Relaxed point defects in CS2 (Cmce)

Each is one defect in a periodic cell, named by the atoms that it adds and removes. Nearby atoms may have rearranged, and its site needn't be the most stable one. Unless it was free, the lattice is the bulk crystal's, which may come from another functional.

One interstitial S atom (C16S33, charge -2), loosely relaxed in r2SCAN+rVV10:
49
Lattice="-6.128 0 9.2177 -6.128 0 -9.2177 -6.128 -10.724 0" pbc="T T T"
S -12.235 -10.034 -8.192
S -9.295 -4.428 -5.864
S -6.149 -1.696 -5.898
S -9.313 -9.601 -5.578
S -12.155 -6.775 -4.832
C -6.122 -2.709 -4.721
C -9.059 -5.318 -4.616
C -3.142 -0.078 -4.6
C -12.207 -8.043 -3.958
S -9.126 -1.097 -3.656
S -6.096 -3.695 -3.525
S -8.854 -6.217 -3.367
S -12.286 -9.388 -3.162
S -9.152 -9.289 -1.313
S -15.392 -9.153 -1.272
S -12.473 -6.25 -1.33
S -6.105 -5.895 -1.104
S -9.002 -3.762 -0.988
S -3.321 -3.831 -0.978
S -6.138 -1.339 -0.941
C -9.38 -8.153 -0.283
C -12.384 -5.249 -0.153
C -12.229 -0.24 -0.208
C -15.311 -8.132 -0.107
C -6.15 -0.103 -0.016
C -9.166 -2.654 0.079
C -3.104 -2.703 0.058
C -6.193 -5.728 0.598
S -9.581 -7.033 0.759
S -12.291 -9.608 0.945
S -12.282 -4.259 1.037
S -15.229 -7.119 1.056
S -2.937 -1.576 1.115
S -9.294 -1.55 1.162
S -6.101 -4.245 1.415
S -6.393 -7.145 1.531
S -8.96 -4.531 3.23
S -12.271 -7.09 3.278
S -6.109 -1.431 3.39
S -9.082 -9.514 3.494
C -9.11 -10.668 4.528
C -9.238 -5.378 4.498
C -6.096 -2.515 4.497
C -12.252 -7.921 4.597
S -6.082 -3.586 5.619
S -9.235 -1.277 5.597
S -9.475 -6.233 5.773
S -12.236 -8.679 5.944
S -6.106 -1.059 7.679
